Relaxed point defects in CdBe4Te5 (I-4)

Each is one defect in a periodic cell, named by the atoms that it adds and removes. Nearby atoms may have rearranged, and its site needn't be the most stable one. Unless it was free, the lattice is the bulk crystal's, which may come from another functional.

One Te vacancy (Be24Cd6Te29), relaxed in r2SCAN+rVV10:
59
Lattice="4.5786 4.5786 8.7459 -4.5786 -4.5786 8.7459 9.1571 -9.1571 17.4917" pbc="T T T"
Te -1.046 -1.977 4.175
Cd 0.003 -0.005 5.837
Te 3.539 2.607 7.1
Te 1.999 -1.011 7.474
Be 2.728 0.95 8.734
Be 1.057 -2.872 8.785
Te -0.94 -2.044 10.019
Te 4.532 0.028 10.198
Te 2.868 -3.682 10.275
Be 1.804 -5.421 11.586
Be 3.662 -1.811 11.628
Cd 0.024 -0.012 11.629
Be -1.744 -3.684 11.662
Be 5.474 1.778 11.67
Te 3.519 -6.543 12.958
Te 5.609 -2.547 12.967
Te 0.035 -4.595 13.124
Te 2.003 -1.028 13.28
Be -0.859 -6.385 14.637
Cd 4.581 -4.557 14.59
Be 0.899 -2.802 14.577
Be 2.82 0.904 14.55
Be 6.443 -0.889 14.65
Te 0.956 -7.314 15.99
Te 8.265 -1.829 16.007
Te 4.598 0 16.035
Te 6.582 -5.556 16.221
Te 2.561 -3.564 16.21
Be 1.699 -5.504 17.434
Be 7.409 -3.588 17.44
Be 5.492 -7.36 17.494
Be 3.668 -1.774 17.494
Te 3.547 -6.532 18.738
Te 5.6 -2.573 18.76
Te 9.161 -4.596 18.923
Te 7.152 -8.128 19.124
Te 1.996 -1.015 19.131
Be 6.314 -10.047 20.381
Be 8.232 -6.36 20.435
Cd 4.58 -4.536 20.424
Be 2.883 -7.992 20.488
Be 9.877 -3.051 20.596
Te 10.178 -7.164 21.676
Te 4.528 -9.141 21.838
Te 6.567 -5.587 22.054
Te 2.573 -3.545 22.059
Be 3.646 -10.897 23.339
Be 10.915 -5.479 23.292
Be 5.423 -7.343 23.367
Be 7.316 -3.633 23.354
Te 5.6 -11.726 24.582
Te 9.142 -4.535 24.756
Te 7.147 -8.121 24.956
Cd 4.585 -13.724 26.236
Be 6.417 -10.082 26.227
Be 8.09 -6.236 26.205
Cd 5.743 -5.063 26.879
Te 10.023 -7.077 27.501
Te 7.17 -8.107 30.749
